Relaxed point defects in In2C3N6 (R-3c)

Each is one defect in a periodic cell, named by the atoms that it adds and removes. Nearby atoms may have rearranged, and its site needn't be the most stable one. Unless it was free, the lattice is the bulk crystal's, which may come from another functional.

One N vacancy (C18In12N35, charge -2, atomic moments summing to 0.7 μB), relaxed in r2SCAN:
65
Lattice="-3.0474 -1.7594 -9.6368 -9.1422 -5.2782 0 -9.1422 5.2782 0" pbc="T T T"
In -12.155 -3.47 -9.615
In -9.172 1.8 -9.539
N -14.032 0.315 -8.625
N -14.001 -3.787 -8.475
N -7.945 -3.779 -8.457
N -11.494 -1.711 -8.506
N -5.444 -1.706 -8.51
N -10.948 -4.906 -8.428
N -17.671 -1.68 -8.355
N -7.945 0.313 -8.393
N -11.015 1.427 -8.427
C -14.395 0.179 -7.435
C -10.995 -5.301 -7.27
C -8.202 -3.673 -7.266
C -14.268 -3.635 -7.29
C -11.216 -1.682 -7.302
C -5.167 -1.598 -7.32
C -17.382 -1.644 -7.163
C -7.967 0.005 -7.217
C -11.308 1.518 -7.232
N -14.803 0.139 -6.308
N -10.972 -5.696 -6.114
N -8.511 -3.6 -6.083
N -14.585 -3.519 -6.114
N -10.99 -1.631 -6.111
N -4.914 -1.438 -6.135
N -11.637 1.553 -6.061
N -17.126 -1.589 -5.967
N -7.92 -0.311 -6.025
In -15.041 -1.596 -4.951
In -12.203 3.357 -4.982
In -9.14 -1.792 -4.949
In -18.254 -0.071 -4.783
In -6.075 0.045 -4.802
In -12.471 -0.404 -4.409
N -10.368 -0.443 -3.655
N -4.197 -0.401 -3.699
N -10.358 3.733 -3.722
N -9.761 -3.56 -3.629
N -7.3 -1.427 -3.624
N -16.403 -0.329 -3.563
N -12.847 1.713 -3.582
N -6.537 1.85 -3.595
C -10.059 -0.201 -2.492
C -3.928 -0.192 -2.522
C -10.307 3.481 -2.523
C -9.993 -3.402 -2.434
C -7.259 -1.732 -2.439
C -16.214 -0.106 -2.374
C -13.147 1.907 -2.417
C -6.922 1.951 -2.436
N -12.899 -1.093 -2.068
N -10.216 -3.2 -1.25
N -7.275 -2.033 -1.253
N -9.729 -0.007 -1.334
N -3.635 -0.021 -1.347
N -7.258 2.113 -1.27
N -10.304 3.242 -1.329
C -13.352 -1.791 -1.216
N -16.01 0.057 -1.176
N -13.411 2.131 -1.241
In -12.177 -3.473 -0.138
In -6.084 -3.497 -0.065
In -9.135 1.775 -0.107
In -3.031 -1.731 -0.033
